Relaxed surfaces of Zn2AlGa3Ni6 (P3m1)

Miller indices refer to the conventional cell with roughly a = 4.0 Å, c = 9.9 Å. A slab's termination, or an adsorbate's site, needn't be the most stable one. Unless it was free, the lattice is the bulk crystal's, which may come from another functional.

A (10-14) slab (5 Al, 15 Ga, 30 Ni and 10 Zn atoms), relaxed in r2SCAN with the first 12 atoms held:
60
Lattice="4.0503 0 0 0 17.1955 0 0 0 22.1785" pbc="T T F"
Ni 2.025 4.281 11.05
Ni 2.025 12.876 11.046
Ga 0 17.175 11.046
Ni 2.025 1.445 11.092
Ga 0 2.907 11.133
Zn 0 5.753 11.105
Ni 2.025 7.199 11.123
Al 0 8.583 11.055
Ni 2.025 10.04 11.089
Ga 0 11.489 11.111
Zn 0 14.339 11.088
Ni 2.025 15.8 11.128
Ga 0 5.726 6.842
Ga 0 0.008 6.92
Zn 0 2.876 6.924
Ga 0 8.612 6.937
Al 0 14.327 6.928
Zn 0 11.479 6.953
Ni 2.025 1.366 7.143
Ni 2.025 7.146 7.141
Ni 2.025 9.967 7.14
Ni 2.025 15.758 7.145
Ni 2.025 4.411 7.181
Ni 2.025 12.968 7.168
Ga 2.025 2.851 9.001
Ni 0 7.158 9.048
Al 2.025 11.443 9.015
Ni 0 15.752 9.042
Zn 2.025 -0.001 9.094
Ni 0 1.468 9.112
Ni 0 4.302 9.084
Ga 2.025 5.78 9.124
Zn 2.025 8.603 9.102
Ni 0 10.054 9.1
Ni 0 12.893 9.077
Ga 2.025 14.359 9.099
Ni 0 1.418 13.068
Zn 2.025 2.903 13.107
Ni 0 4.333 13.126
Al 2.025 5.72 13.071
Ni 0 7.183 13.105
Ga 2.025 8.617 13.143
Ni 0 10.017 13.067
Zn 2.025 11.489 13.086
Ni 0 12.92 13.126
Ga 2.025 14.3 13.06
Ni 0 15.78 13.103
Ga 2.025 0.028 13.165
Ni 2.025 1.493 15.028
Ni 2.025 4.355 15.043
Ni 2.025 7.098 15.011
Ni 2.025 10.099 15.018
Ni 2.025 12.932 15.041
Ni 2.025 15.677 15
Al 0 2.871 15.183
Ga 0 11.461 15.242
Zn 0 0.018 15.266
Ga 0 5.75 15.287
Zn 0 8.612 15.256
Ga 0 14.354 15.329

A (10-14) slab with H added as an adsorbate (10 Al, 30 Ga, 1 H, 60 Ni and 20 Zn atoms), relaxed in r2SCAN with the first 72 atoms held:
121
Lattice="8.1007 0 0 0 17.1955 0 0 0 22.1785" pbc="T T F"
Ga 0 5.75 5.641
Ga 4.05 5.75 5.641
Ga 0 14.354 5.6
Ga 4.05 14.354 5.6
Zn 0 0.018 5.662
Zn 4.05 0.018 5.662
Al 0 2.871 5.745
Al 4.05 2.871 5.745
Zn 0 8.612 5.672
Zn 4.05 8.612 5.672
Ga 0 11.461 5.687
Ga 4.05 11.461 5.687
Ni 2.025 1.493 5.901
Ni 6.076 1.493 5.901
Ni 2.025 4.355 5.885
Ni 6.076 4.355 5.885
Ni 2.025 7.098 5.918
Ni 6.076 7.098 5.918
Ni 2.025 10.099 5.91
Ni 6.076 10.099 5.91
Ni 2.025 12.932 5.888
Ni 6.076 12.932 5.888
Ni 2.025 15.677 5.928
Ni 6.076 15.677 5.928
Ga 2.025 0.028 7.764
Ga 6.076 0.028 7.764
Zn 2.025 2.903 7.821
Zn 6.076 2.903 7.821
Ni 0 4.333 7.803
Ni 4.05 4.333 7.803
Ni 0 7.183 7.823
Ni 4.05 7.183 7.823
Ga 2.025 8.617 7.785
Ga 6.076 8.617 7.785
Zn 2.025 11.489 7.843
Zn 6.076 11.489 7.843
Ni 0 12.92 7.802
Ni 4.05 12.92 7.802
Ni 0 15.78 7.826
Ni 4.05 15.78 7.826
Ni 0 1.418 7.861
Ni 4.05 1.418 7.861
Al 2.025 5.72 7.858
Al 6.076 5.72 7.858
Ni 0 10.017 7.861
Ni 4.05 10.017 7.861
Ga 2.025 14.3 7.868
Ga 6.076 14.3 7.868
Ni 2.025 1.445 9.837
Ni 6.076 1.445 9.837
Ga 0 2.907 9.796
Ga 4.05 2.907 9.796
Zn 0 5.753 9.823
Zn 4.05 5.753 9.823
Ni 2.025 7.199 9.805
Ni 6.076 7.199 9.805
Ni 2.025 10.04 9.839
Ni 6.076 10.04 9.839
Ga 0 11.489 9.818
Ga 4.05 11.489 9.818
Zn 0 14.339 9.841
Zn 4.05 14.339 9.841
Ni 2.025 15.8 9.8
Ni 6.076 15.8 9.8
Ni 2.025 4.281 9.879
Ni 6.076 4.281 9.879
Al 0 8.583 9.874
Al 4.05 8.583 9.874
Ni 2.025 12.876 9.882
Ni 6.076 12.876 9.882
Ga 0 17.175 9.883
Ga 4.05 17.175 9.883
Zn 6.076 0 11.833
Ni 0.001 1.468 11.819
Ni 4.05 1.468 11.819
Ni 0.001 4.303 11.847
Ni 4.049 4.303 11.847
Ga 2.025 5.783 11.807
Ga 6.076 5.78 11.802
Zn 6.076 8.596 11.821
Ni 4.055 10.062 11.835
Ni 8.096 10.062 11.835
Ga 6.076 14.367 11.824
Zn 2.025 17.193 11.839
Ga 2.025 2.852 11.93
Ga 6.076 2.851 11.928
Ni 0.004 7.155 11.879
Ni 4.046 7.155 11.879
Zn 2.025 8.627 11.858
Al 2.025 11.441 11.864
Al 6.076 11.444 11.919
Ni 0 12.885 11.863
Ni 4.05 12.885 11.863
Ga 2.025 14.335 11.864
Ni 0.006 15.754 11.886
Ni 4.045 15.754 11.886
Ni 6.076 4.411 13.749
Ni 2.025 1.369 13.79
Ni 6.076 1.366 13.787
Ni 2.025 4.412 13.75
Ni 6.076 7.14 13.787
Ni 2.025 7.153 13.796
Ni 6.076 9.939 13.788
Ni 2.025 10.076 13.835
Ni 2.025 12.855 13.809
Ni 6.076 12.995 13.758
Ni 2.025 15.757 13.793
Ni 6.076 15.766 13.785
Ga 0.001 0.006 14.012
Ga 4.05 0.006 14.012
Zn 0 2.878 14.005
Zn 4.05 2.878 14.005
Ga 0.011 8.614 13.978
Ga 4.039 8.614 13.978
Zn 4.12 11.478 13.991
Zn 8.031 11.478 13.991
Al 0.012 14.325 13.989
Al 4.038 14.325 13.989
Ga 0 5.728 14.09
Ga 4.05 5.728 14.09
H 2.025 11.464 14.748

A (10-14) slab with H added as an adsorbate (10 Al, 30 Ga, 1 H, 60 Ni and 20 Zn atoms), relaxed in r2SCAN with the first 72 atoms held:
121
Lattice="8.1007 0 0 0 17.1955 0 0 0 22.1785" pbc="T T F"
Ga 0 5.726 5.592
Ga 4.05 5.726 5.592
Ga 0 0.008 5.67
Ga 4.05 0.008 5.67
Zn 0 2.876 5.674
Zn 4.05 2.876 5.674
Ga 0 8.612 5.687
Ga 4.05 8.612 5.687
Zn 0 11.479 5.703
Zn 4.05 11.479 5.703
Al 0 14.327 5.678
Al 4.05 14.327 5.678
Ni 2.025 1.366 5.893
Ni 6.076 1.366 5.893
Ni 2.025 4.411 5.931
Ni 6.076 4.411 5.931
Ni 2.025 7.146 5.891
Ni 6.076 7.146 5.891
Ni 2.025 9.967 5.89
Ni 6.076 9.967 5.89
Ni 2.025 12.968 5.918
Ni 6.076 12.968 5.918
Ni 2.025 15.758 5.895
Ni 6.076 15.758 5.895
Zn 2.025 -0.001 7.844
Zn 6.076 -0.001 7.844
Ga 2.025 2.851 7.751
Ga 6.076 2.851 7.751
Ni 0 4.302 7.834
Ni 4.05 4.302 7.834
Ni 0 7.158 7.798
Ni 4.05 7.158 7.798
Ni 0 10.054 7.85
Ni 4.05 10.054 7.85
Al 2.025 11.443 7.765
Al 6.076 11.443 7.765
Ni 0 12.893 7.827
Ni 4.05 12.893 7.827
Ga 2.025 14.359 7.849
Ga 6.076 14.359 7.849
Ni 0 15.752 7.792
Ni 4.05 15.752 7.792
Ni 0 1.468 7.862
Ni 4.05 1.468 7.862
Ga 2.025 5.78 7.874
Ga 6.076 5.78 7.874
Zn 2.025 8.603 7.852
Zn 6.076 8.603 7.852
Ni 2.025 1.445 9.842
Ni 6.076 1.445 9.842
Ni 2.025 4.281 9.8
Ni 6.076 4.281 9.8
Al 0 8.583 9.805
Al 4.05 8.583 9.805
Ni 2.025 10.04 9.839
Ni 6.076 10.04 9.839
Ni 2.025 12.876 9.796
Ni 6.076 12.876 9.796
Zn 0 14.339 9.838
Zn 4.05 14.339 9.838
Ga 0 17.175 9.796
Ga 4.05 17.175 9.796
Ga 0 2.907 9.883
Ga 4.05 2.907 9.883
Zn 0 5.753 9.855
Zn 4.05 5.753 9.855
Ni 2.025 7.199 9.873
Ni 6.076 7.199 9.873
Ga 0 11.489 9.861
Ga 4.05 11.489 9.861
Ni 2.025 15.8 9.878
Ni 6.076 15.8 9.878
Ni 0.002 1.418 11.819
Ni 4.049 1.418 11.819
Al 2.025 5.739 11.845
Al 6.076 5.714 11.818
Ga 2.025 8.619 11.849
Ni 4.054 10.007 11.826
Ni 8.097 10.007 11.826
Zn 6.076 11.495 11.83
Ga 2.025 14.297 11.813
Ga 6.076 14.3 11.807
Ga 2.025 0.028 11.917
Ga 6.076 0.029 11.916
Zn 2.025 2.907 11.865
Zn 6.076 2.903 11.857
Ni 0.004 4.332 11.875
Ni 4.046 4.332 11.875
Ni 0.001 7.195 11.864
Ni 4.049 7.195 11.864
Ga 6.076 8.615 11.893
Zn 2.025 11.46 11.87
Ni 0.005 12.921 11.873
Ni 4.045 12.921 11.873
Ni 0.001 15.78 11.854
Ni 4.049 15.78 11.854
Ni 2.025 1.49 13.781
Ni 6.076 1.495 13.78
Ni 6.076 4.35 13.793
Ni 2.025 4.371 13.802
Ni 6.076 7.082 13.762
Ni 2.025 7.201 13.811
Ni 2.025 9.992 13.824
Ni 6.076 10.118 13.765
Ni 2.025 12.922 13.798
Ni 6.076 12.936 13.79
Ni 2.025 15.675 13.752
Ni 6.076 15.675 13.75
Al 0.002 2.875 13.934
Al 4.048 2.875 13.934
Zn -0.001 0.017 14.016
Zn 4.051 0.017 14.016
Ga 0.008 5.754 14.028
Ga 4.043 5.754 14.028
Zn 4.113 8.61 14.029
Zn 8.038 8.61 14.029
Ga 0.008 11.46 13.98
Ga 4.042 11.46 13.98
Ga 0.001 14.352 14.081
Ga 4.05 14.352 14.081
H 2.025 8.616 14.748

A (10-14) slab with H added as an adsorbate (10 Al, 30 Ga, 1 H, 60 Ni and 20 Zn atoms), relaxed in r2SCAN with the first 72 atoms held:
121
Lattice="8.1007 0 0 0 17.1955 0 0 0 22.1785" pbc="T T F"
Ga 0 5.726 5.592
Ga 4.05 5.726 5.592
Ga 0 0.008 5.67
Ga 4.05 0.008 5.67
Zn 0 2.876 5.674
Zn 4.05 2.876 5.674
Ga 0 8.612 5.687
Ga 4.05 8.612 5.687
Zn 0 11.479 5.703
Zn 4.05 11.479 5.703
Al 0 14.327 5.678
Al 4.05 14.327 5.678
Ni 2.025 1.366 5.893
Ni 6.076 1.366 5.893
Ni 2.025 4.411 5.931
Ni 6.076 4.411 5.931
Ni 2.025 7.146 5.891
Ni 6.076 7.146 5.891
Ni 2.025 9.967 5.89
Ni 6.076 9.967 5.89
Ni 2.025 12.968 5.918
Ni 6.076 12.968 5.918
Ni 2.025 15.758 5.895
Ni 6.076 15.758 5.895
Zn 2.025 -0.001 7.844
Zn 6.076 -0.001 7.844
Ga 2.025 2.851 7.751
Ga 6.076 2.851 7.751
Ni 0 4.302 7.834
Ni 4.05 4.302 7.834
Ni 0 7.158 7.798
Ni 4.05 7.158 7.798
Ni 0 10.054 7.85
Ni 4.05 10.054 7.85
Al 2.025 11.443 7.765
Al 6.076 11.443 7.765
Ni 0 12.893 7.827
Ni 4.05 12.893 7.827
Ga 2.025 14.359 7.849
Ga 6.076 14.359 7.849
Ni 0 15.752 7.792
Ni 4.05 15.752 7.792
Ni 0 1.468 7.862
Ni 4.05 1.468 7.862
Ga 2.025 5.78 7.874
Ga 6.076 5.78 7.874
Zn 2.025 8.603 7.852
Zn 6.076 8.603 7.852
Ni 2.025 1.445 9.842
Ni 6.076 1.445 9.842
Ni 2.025 4.281 9.8
Ni 6.076 4.281 9.8
Al 0 8.583 9.805
Al 4.05 8.583 9.805
Ni 2.025 10.04 9.839
Ni 6.076 10.04 9.839
Ni 2.025 12.876 9.796
Ni 6.076 12.876 9.796
Zn 0 14.339 9.838
Zn 4.05 14.339 9.838
Ga 0 17.175 9.796
Ga 4.05 17.175 9.796
Ga 0 2.907 9.883
Ga 4.05 2.907 9.883
Zn 0 5.753 9.855
Zn 4.05 5.753 9.855
Ni 2.025 7.199 9.873
Ni 6.076 7.199 9.873
Ga 0 11.489 9.861
Ga 4.05 11.489 9.861
Ni 2.025 15.8 9.878
Ni 6.076 15.8 9.878
Ni 8.069 1.417 11.804
Zn 6.056 2.909 11.849
Al 2.02 5.733 11.813
Al 6.071 5.719 11.825
Ni 4.049 10.017 11.819
Ni 8.098 10.016 11.819
Zn 2.022 11.484 11.836
Zn 6.074 11.484 11.836
Ga 2.021 14.286 11.803
Ga 6.07 14.299 11.812
Ga 2.002 0.026 11.926
Ga 6.054 0.025 11.906
Ni 3.998 1.42 11.858
Zn 2.006 2.902 11.869
Ni 4.039 4.342 11.881
Ni 8.098 4.336 11.888
Ni 4.051 7.187 11.856
Ni 8.096 7.186 11.858
Ga 2.023 8.619 11.891
Ga 6.074 8.618 11.893
Ni 4.05 12.909 11.877
Ni 8.095 12.913 11.881
Ni 4.038 15.773 11.861
Ni 8.097 15.777 11.864
Ni 2.034 15.635 13.736
Ni 2.03 1.497 13.831
Ni 6.06 1.492 13.754
Ni 6.09 4.349 13.804
Ni 2.029 4.402 13.777
Ni 2.029 7.113 13.764
Ni 6.08 7.103 13.763
Ni 2.029 10.093 13.772
Ni 6.078 10.096 13.772
Ni 2.029 12.915 13.796
Ni 6.08 12.922 13.792
Ni 6.087 15.68 13.756
Al 0.003 2.853 13.918
Al 4.057 2.89 13.926
Zn 4.057 0.005 14.013
Zn 8.098 0.009 14.01
Ga 0.002 5.762 14.05
Ga 4.062 5.76 14.043
Zn 0.002 8.612 14.014
Zn 4.056 8.61 14.013
Ga 0.003 11.455 14
Ga 4.054 11.457 14
Ga 0.001 14.336 14.084
Ga 4.064 14.339 14.079
H 1.094 1.461 15.039

A (10-14) slab with CH3 added as an adsorbate (10 Al, 1 C, 30 Ga, 3 H, 60 Ni and 20 Zn atoms), relaxed in r2SCAN with the first 72 atoms held:
124
Lattice="8.1007 0 0 0 17.1955 0 0 0 22.1785" pbc="T T F"
Ga 0 5.75 5.641
Ga 4.05 5.75 5.641
Ga 0 14.354 5.6
Ga 4.05 14.354 5.6
Zn 0 0.018 5.662
Zn 4.05 0.018 5.662
Al 0 2.871 5.745
Al 4.05 2.871 5.745
Zn 0 8.612 5.672
Zn 4.05 8.612 5.672
Ga 0 11.461 5.687
Ga 4.05 11.461 5.687
Ni 2.025 1.493 5.901
Ni 6.076 1.493 5.901
Ni 2.025 4.355 5.885
Ni 6.076 4.355 5.885
Ni 2.025 7.098 5.918
Ni 6.076 7.098 5.918
Ni 2.025 10.099 5.91
Ni 6.076 10.099 5.91
Ni 2.025 12.932 5.888
Ni 6.076 12.932 5.888
Ni 2.025 15.677 5.928
Ni 6.076 15.677 5.928
Ga 2.025 0.028 7.764
Ga 6.076 0.028 7.764
Zn 2.025 2.903 7.821
Zn 6.076 2.903 7.821
Ni 0 4.333 7.803
Ni 4.05 4.333 7.803
Ni 0 7.183 7.823
Ni 4.05 7.183 7.823
Ga 2.025 8.617 7.785
Ga 6.076 8.617 7.785
Zn 2.025 11.489 7.843
Zn 6.076 11.489 7.843
Ni 0 12.92 7.802
Ni 4.05 12.92 7.802
Ni 0 15.78 7.826
Ni 4.05 15.78 7.826
Ni 0 1.418 7.861
Ni 4.05 1.418 7.861
Al 2.025 5.72 7.858
Al 6.076 5.72 7.858
Ni 0 10.017 7.861
Ni 4.05 10.017 7.861
Ga 2.025 14.3 7.868
Ga 6.076 14.3 7.868
Ni 2.025 1.445 9.837
Ni 6.076 1.445 9.837
Ga 0 2.907 9.796
Ga 4.05 2.907 9.796
Zn 0 5.753 9.823
Zn 4.05 5.753 9.823
Ni 2.025 7.199 9.805
Ni 6.076 7.199 9.805
Ni 2.025 10.04 9.839
Ni 6.076 10.04 9.839
Ga 0 11.489 9.818
Ga 4.05 11.489 9.818
Zn 0 14.339 9.841
Zn 4.05 14.339 9.841
Ni 2.025 15.8 9.8
Ni 6.076 15.8 9.8
Ni 2.025 4.281 9.879
Ni 6.076 4.281 9.879
Al 0 8.583 9.874
Al 4.05 8.583 9.874
Ni 2.025 12.876 9.882
Ni 6.076 12.876 9.882
Ga 0 17.175 9.883
Ga 4.05 17.175 9.883
Zn 6.06 0.02 11.822
Ni 4.034 1.479 11.812
Ni 8.093 1.485 11.803
Ni 4.042 4.309 11.847
Ni 8.096 4.31 11.846
Ga 2.018 5.78 11.803
Ga 6.07 5.779 11.803
Zn 2.02 8.593 11.823
Zn 6.068 8.601 11.827
Ni 0.001 10.038 11.816
Ni 4.032 10.044 11.826
Ga 2.004 14.362 11.827
Ga 6.051 14.36 11.821
Ga 2.017 2.855 11.926
Ga 6.066 2.86 11.917
Ni 4.045 7.154 11.885
Ni 8.093 7.155 11.885
Al 6.063 11.42 11.89
Ni 4.015 12.887 11.872
Ni 8.087 12.9 11.872
Ni 4.018 15.77 11.909
Ni 8.081 15.75 11.909
Zn 2.005 17.18 11.877
Al 2.011 11.459 11.961
Ni 2.016 4.411 13.75
Ni 6.066 4.408 13.75
Ni 6.086 12.899 13.736
Ni 2.017 1.397 13.799
Ni 6.056 1.404 13.784
Ni 2.017 7.136 13.793
Ni 6.067 7.14 13.79
Ni 2.017 9.921 13.793
Ni 6.063 9.961 13.791
Ni 2.054 13.047 13.845
Ni 6.089 15.813 13.767
Zn 0.004 11.441 13.937
Al 4.164 14.327 13.919
Ni 2.059 15.706 13.879
Ga 4.045 0.037 14.001
Ga 8.092 0.057 13.96
Zn 4.039 2.892 14.014
Zn 8.091 2.891 14.011
Ga 4.047 8.6 14.002
Ga 8.086 8.6 14
Zn 4.037 11.458 13.969
Al 8.026 14.326 13.957
Ga 4.042 5.724 14.092
Ga 8.092 5.723 14.091
C 1.395 14.335 15.529
H 1.937 13.444 15.893
H 1.942 15.217 15.905
H 0.447 14.336 16.091

A (10-14) slab with CH3 added as an adsorbate (10 Al, 1 C, 30 Ga, 3 H, 60 Ni and 20 Zn atoms), relaxed in r2SCAN with the first 72 atoms held:
124
Lattice="8.1007 0 0 0 17.1955 0 0 0 22.1785" pbc="T T F"
Ga 0 5.75 5.641
Ga 4.05 5.75 5.641
Ga 0 14.354 5.6
Ga 4.05 14.354 5.6
Zn 0 0.018 5.662
Zn 4.05 0.018 5.662
Al 0 2.871 5.745
Al 4.05 2.871 5.745
Zn 0 8.612 5.672
Zn 4.05 8.612 5.672
Ga 0 11.461 5.687
Ga 4.05 11.461 5.687
Ni 2.025 1.493 5.901
Ni 6.076 1.493 5.901
Ni 2.025 4.355 5.885
Ni 6.076 4.355 5.885
Ni 2.025 7.098 5.918
Ni 6.076 7.098 5.918
Ni 2.025 10.099 5.91
Ni 6.076 10.099 5.91
Ni 2.025 12.932 5.888
Ni 6.076 12.932 5.888
Ni 2.025 15.677 5.928
Ni 6.076 15.677 5.928
Ga 2.025 0.028 7.764
Ga 6.076 0.028 7.764
Zn 2.025 2.903 7.821
Zn 6.076 2.903 7.821
Ni 0 4.333 7.803
Ni 4.05 4.333 7.803
Ni 0 7.183 7.823
Ni 4.05 7.183 7.823
Ga 2.025 8.617 7.785
Ga 6.076 8.617 7.785
Zn 2.025 11.489 7.843
Zn 6.076 11.489 7.843
Ni 0 12.92 7.802
Ni 4.05 12.92 7.802
Ni 0 15.78 7.826
Ni 4.05 15.78 7.826
Ni 0 1.418 7.861
Ni 4.05 1.418 7.861
Al 2.025 5.72 7.858
Al 6.076 5.72 7.858
Ni 0 10.017 7.861
Ni 4.05 10.017 7.861
Ga 2.025 14.3 7.868
Ga 6.076 14.3 7.868
Ni 2.025 1.445 9.837
Ni 6.076 1.445 9.837
Ga 0 2.907 9.796
Ga 4.05 2.907 9.796
Zn 0 5.753 9.823
Zn 4.05 5.753 9.823
Ni 2.025 7.199 9.805
Ni 6.076 7.199 9.805
Ni 2.025 10.04 9.839
Ni 6.076 10.04 9.839
Ga 0 11.489 9.818
Ga 4.05 11.489 9.818
Zn 0 14.339 9.841
Zn 4.05 14.339 9.841
Ni 2.025 15.8 9.8
Ni 6.076 15.8 9.8
Ni 2.025 4.281 9.879
Ni 6.076 4.281 9.879
Al 0 8.583 9.874
Al 4.05 8.583 9.874
Ni 2.025 12.876 9.882
Ni 6.076 12.876 9.882
Ga 0 17.175 9.883
Ga 4.05 17.175 9.883
Zn 2.026 0.008 11.835
Zn 6.076 0.003 11.829
Ni 0.001 1.469 11.818
Ni 4.052 1.471 11.818
Ni 0.002 4.299 11.846
Ni 4.051 4.298 11.846
Ga 2.025 5.772 11.804
Ga 6.075 5.774 11.8
Zn 6.068 8.578 11.809
Ni 4.046 10.055 11.839
Ni 8.079 10.056 11.826
Ga 6.071 14.387 11.81
Ga 2.026 2.85 11.925
Ga 6.077 2.851 11.924
Ni 0.009 7.143 11.869
Ni 4.038 7.145 11.875
Zn 2.019 8.645 11.893
Al 2.015 11.444 11.893
Al 6.078 11.444 11.921
Ni 4.044 12.893 11.865
Ni 8.086 12.891 11.857
Ga 2.022 14.313 11.899
Ni 0.015 15.764 11.876
Ni 4.035 15.763 11.882
Ni 6.078 4.402 13.749
Ni 6.095 13.042 13.739
Ni 2.03 1.381 13.792
Ni 6.079 1.372 13.786
Ni 2.029 4.394 13.753
Ni 2.028 7.117 13.793
Ni 6.077 7.117 13.786
Ni 6.093 9.892 13.769
Ni 2.031 15.788 13.788
Ni 6.079 15.787 13.783
Ga 0.03 8.589 13.937
Ni 2.067 10.129 13.911
Zn 4.203 11.48 13.928
Ni 2.06 12.821 13.888
Ga 0.005 0.019 14.016
Ga 4.054 0.018 14.018
Zn 0.002 2.876 14.011
Zn 4.055 2.877 14.012
Ga 4.041 8.595 13.96
Zn 8.021 11.476 13.952
Al 4.045 14.345 13.972
Al 0.025 14.355 13.954
Ga 0.003 5.712 14.095
Ga 4.053 5.713 14.096
C 1.575 11.438 15.552
H 2.139 10.573 15.944
H 2.11 12.33 15.92
H 0.613 11.429 16.081

A (10-14) slab with CH3 added as an adsorbate (10 Al, 1 C, 30 Ga, 3 H, 60 Ni and 20 Zn atoms), relaxed in r2SCAN with the first 72 atoms held:
124
Lattice="8.1007 0 0 0 17.1955 0 0 0 22.1785" pbc="T T F"
Ga 0 5.726 5.592
Ga 4.05 5.726 5.592
Ga 0 0.008 5.67
Ga 4.05 0.008 5.67
Zn 0 2.876 5.674
Zn 4.05 2.876 5.674
Ga 0 8.612 5.687
Ga 4.05 8.612 5.687
Zn 0 11.479 5.703
Zn 4.05 11.479 5.703
Al 0 14.327 5.678
Al 4.05 14.327 5.678
Ni 2.025 1.366 5.893
Ni 6.076 1.366 5.893
Ni 2.025 4.411 5.931
Ni 6.076 4.411 5.931
Ni 2.025 7.146 5.891
Ni 6.076 7.146 5.891
Ni 2.025 9.967 5.89
Ni 6.076 9.967 5.89
Ni 2.025 12.968 5.918
Ni 6.076 12.968 5.918
Ni 2.025 15.758 5.895
Ni 6.076 15.758 5.895
Zn 2.025 -0.001 7.844
Zn 6.076 -0.001 7.844
Ga 2.025 2.851 7.751
Ga 6.076 2.851 7.751
Ni 0 4.302 7.834
Ni 4.05 4.302 7.834
Ni 0 7.158 7.798
Ni 4.05 7.158 7.798
Ni 0 10.054 7.85
Ni 4.05 10.054 7.85
Al 2.025 11.443 7.765
Al 6.076 11.443 7.765
Ni 0 12.893 7.827
Ni 4.05 12.893 7.827
Ga 2.025 14.359 7.849
Ga 6.076 14.359 7.849
Ni 0 15.752 7.792
Ni 4.05 15.752 7.792
Ni 0 1.468 7.862
Ni 4.05 1.468 7.862
Ga 2.025 5.78 7.874
Ga 6.076 5.78 7.874
Zn 2.025 8.603 7.852
Zn 6.076 8.603 7.852
Ni 2.025 1.445 9.842
Ni 6.076 1.445 9.842
Ni 2.025 4.281 9.8
Ni 6.076 4.281 9.8
Al 0 8.583 9.805
Al 4.05 8.583 9.805
Ni 2.025 10.04 9.839
Ni 6.076 10.04 9.839
Ni 2.025 12.876 9.796
Ni 6.076 12.876 9.796
Zn 0 14.339 9.838
Zn 4.05 14.339 9.838
Ga 0 17.175 9.796
Ga 4.05 17.175 9.796
Ga 0 2.907 9.883
Ga 4.05 2.907 9.883
Zn 0 5.753 9.855
Zn 4.05 5.753 9.855
Ni 2.025 7.199 9.873
Ni 6.076 7.199 9.873
Ga 0 11.489 9.861
Ga 4.05 11.489 9.861
Ni 2.025 15.8 9.878
Ni 6.076 15.8 9.878
Ni 4.011 1.414 11.84
Ni 8.076 1.424 11.835
Al 6.06 5.74 11.81
Ni 8.091 7.202 11.845
Ni 4.039 10.021 11.818
Ni 8.091 10.021 11.818
Zn 2.014 11.483 11.833
Zn 6.066 11.484 11.835
Ga 2.014 14.282 11.804
Ga 6.062 14.297 11.809
Ni 8.1 15.76 11.84
Ga 6.052 0.002 11.888
Zn 2.004 2.909 11.858
Zn 6.053 2.905 11.852
Ni 4.026 4.35 11.889
Ni 8.082 4.334 11.899
Al 2.008 5.713 11.858
Ni 4.033 7.197 11.852
Ga 2.015 8.621 11.892
Ga 6.064 8.625 11.884
Ni 4.041 12.908 11.88
Ni 8.087 12.91 11.881
Ni 4.018 15.765 11.851
Ga 2.001 0.055 11.987
Ni 2.008 15.617 13.747
Ni 6.079 1.423 13.751
Ni 6.086 4.409 13.781
Ni 2.014 7.127 13.774
Ni 6.055 7.138 13.758
Ni 2.011 10.098 13.773
Ni 6.061 10.093 13.773
Ni 2.01 12.903 13.797
Ni 6.06 12.92 13.793
Ni 6.055 15.664 13.752
Ni 2.05 1.61 13.885
Al 4.159 2.881 13.857
Al 8.025 2.866 13.901
Ni 2.041 4.313 13.875
Ga 4.042 5.774 14.03
Ga 8.09 5.797 13.998
Zn 4.035 8.622 14.02
Zn 8.087 8.622 14.018
Ga 4.037 11.455 14.004
Ga 8.085 11.454 14.002
Zn 4.028 17.192 13.995
Zn 8.097 17.172 13.962
Ga 4.039 14.335 14.088
Ga 8.079 14.333 14.086
C 1.39 2.854 15.507
H 1.943 1.986 15.906
H 1.919 3.755 15.863
H 0.435 2.854 16.055

A (11-20) slab (5 Al, 15 Ga, 30 Ni and 10 Zn atoms), relaxed in r2SCAN:
60
Lattice="7.0154 0 0 0 9.9409 0 0 0 22.0807" pbc="T T F"
Zn 0.025 0.003 6.865
Al 2.328 1.634 6.929
Ga 4.68 3.305 6.865
Zn 7.005 4.959 6.856
Ga 2.31 6.597 6.854
Ga 4.712 8.294 6.856
Ni 4.663 0.825 7.083
Ni 6.996 2.475 7.116
Ni 2.372 4.131 7.108
Ni 4.625 5.799 7.093
Ni 0.004 7.447 7.134
Ni 2.396 9.077 7.1
Zn 3.519 0.011 9.045
Ni 1.167 0.841 9.019
Al 5.836 1.614 9.011
Ni 3.503 2.48 9.05
Ga 1.163 3.323 9.009
Ni 5.836 4.099 9.022
Ni 1.16 5.815 9.026
Ga 5.835 6.574 9.008
Ga 1.185 8.315 9.016
Ni 5.86 9.076 9.022
Zn 3.503 4.965 9.059
Ni 3.512 7.45 9.062
Zn 0.003 0.011 11.04
Ni 4.691 0.876 11.04
Al 2.333 1.596 11.04
Ni 7.012 2.475 11.04
Ga 4.674 3.345 11.04
Ni 2.308 4.066 11.04
Zn 7.006 4.959 11.04
Ni 4.694 5.857 11.04
Ga 2.333 6.555 11.04
Ni 0.001 7.448 11.04
Ga 4.687 8.346 11.04
Ni 2.329 9.051 11.04
Zn 3.519 0.011 13.036
Ni 3.503 2.48 13.031
Zn 3.503 4.965 13.022
Ni 3.512 7.45 13.019
Ni 1.167 0.841 13.062
Al 5.836 1.614 13.07
Ga 1.163 3.323 13.072
Ni 5.836 4.099 13.058
Ni 1.16 5.815 13.055
Ga 5.835 6.574 13.073
Ga 1.185 8.315 13.065
Ni 5.86 9.076 13.058
Ni 0.004 7.447 14.947
Ni 4.663 0.825 14.998
Ni 6.996 2.475 14.964
Ni 2.372 4.131 14.972
Ni 4.625 5.799 14.987
Ni 2.396 9.077 14.981
Zn 0.025 0.003 15.216
Al 2.328 1.634 15.152
Ga 4.68 3.305 15.215
Zn 7.005 4.959 15.225
Ga 2.31 6.597 15.227
Ga 4.712 8.294 15.225
